Relaxed crystal structures

SmNiSb2 (P4/nmm), relaxed in r2SCAN:
{"group": "P4/nmm", "origin": 2, "cell": {"a": 4.37, "c": 9.647}, "sites": [["Sm", "2c", 0.25, 0.25, 0.2408], ["Ni", "2a", 0.75, 0.25, 0], ["Sb", "2b", 0.75, 0.25, 0.5], ["Sb", "2c", 0.25, 0.25, 0.8674]]}

SmNi4Si (Cmmm), relaxed in r2SCAN:
{"group": "Cmmm", "cell": {"a": 5.082, "b": 8.179, "c": 3.918}, "sites": [["Sm", "2a", 0, 0, 0], ["Ni", "4i", 0, 0.3419, 0], ["Ni", "4f", 0.25, 0.25, 0.5], ["Si", "2c", 0.5, 0, 0.5]]}

SmMgNi4 (F-43m), relaxed in r2SCAN:
{"group": "F-43m", "cell": {"a": 6.983}, "sites": [["Sm", "4a", 0, 0, 0], ["Mg", "4c", 0.25, 0.25, 0.25], ["Ni", "16e", 0.6235, 0.6235, 0.6235]]}

SmNi4Sn (F-43m), relaxed in r2SCAN:
{"group": "F-43m", "cell": {"a": 7.052}, "sites": [["Sm", "4a", 0, 0, 0], ["Sn", "4c", 0.25, 0.25, 0.25], ["Ni", "16e", 0.6239, 0.6239, 0.6239]]}

SmNi4Sn (Cmmm), relaxed in r2SCAN:
{"group": "Cmmm", "cell": {"a": 5.06, "b": 8.869, "c": 4.082}, "sites": [["Sm", "2a", 0, 0, 0], ["Ni", "4i", 0, 0.3144, 0], ["Ni", "4f", 0.25, 0.25, 0.5], ["Sn", "2c", 0.5, 0, 0.5]]}

SmNi4Sb (Cmmm), relaxed in r2SCAN:
{"group": "Cmmm", "cell": {"a": 5.062, "b": 8.808, "c": 4.1}, "sites": [["Sm", "2a", 0, 0, 0], ["Ni", "4i", 0, 0.3164, 0], ["Ni", "4f", 0.25, 0.25, 0.5], ["Sb", "2c", 0.5, 0, 0.5]]}

SmNi4Ge (Cmmm), relaxed in r2SCAN:
{"group": "Cmmm", "cell": {"a": 5.043, "b": 8.369, "c": 3.978}, "sites": [["Sm", "2a", 0, 0, 0], ["Ni", "4i", 0, 0.3339, 0], ["Ni", "4f", 0.25, 0.25, 0.5], ["Ge", "2c", 0.5, 0, 0.5]]}

SmNi2As2 (I4/mmm), relaxed in r2SCAN:
{"group": "I4/mmm", "cell": {"a": 4.058, "c": 9.886}, "sites": [["Sm", "2a", 0, 0, 0], ["Ni", "4d", 0, 0.5, 0.25], ["As", "4e", 0, 0, 0.368]]}

SmNi4Sb (Cmmm), relaxed in PBEsol:
{"group": "Cmmm", "cell": {"a": 5.03, "b": 8.752, "c": 4.077}, "sites": [["Sm", "2a", 0, 0, 0], ["Ni", "4i", 0, 0.3175, 0], ["Ni", "4f", 0.25, 0.25, 0.5], ["Sb", "2c", 0.5, 0, 0.5]]}

SmCo2Ni2Sb (Cmmm), relaxed in r2SCAN:
{"group": "Cmmm", "cell": {"a": 4.939, "b": 9.437, "c": 4.108}, "sites": [["Sm", "2a", 0, 0, 0], ["Ni", "4i", 0, 0.3064, 0], ["Co", "4f", 0.25, 0.25, 0.5], ["Sb", "2c", 0.5, 0, 0.5]]}

SmNiSb (P63/mmc), relaxed in r2SCAN:
{"group": "P6_3/mmc", "cell": {"a": 4.325, "c": 8.156}, "sites": [["Sm", "2a", 0, 0, 0], ["Ni", "2c", "1/3", "2/3", 0.25], ["Sb", "2d", "1/3", "2/3", 0.75]]}
